Relaxed crystal structures

SrGa2Te4 (Cccm), relaxed in r2SCAN:
{"group": "Cccm", "cell": {"a": 6.775, "b": 11.795, "c": 11.847}, "sites": [["Sr", "4a", 0, 0, 0.25], ["Ga", "8l", 0.0012, 0.2592, 0], ["Te", "8k", 0.25, 0.25, 0.1716], ["Te", "8l", 0.2352, 0.9215, 0]]}

CsN3 (I4/mcm), relaxed in r2SCAN:
{"group": "I4/mcm", "cell": {"a": 6.572, "c": 8.091}, "sites": [["Cs", "4a", 0, 0, 0.25], ["N", "4d", 0, 0.5, 0], ["N", "8h", 0.1267, 0.6267, 0]]}
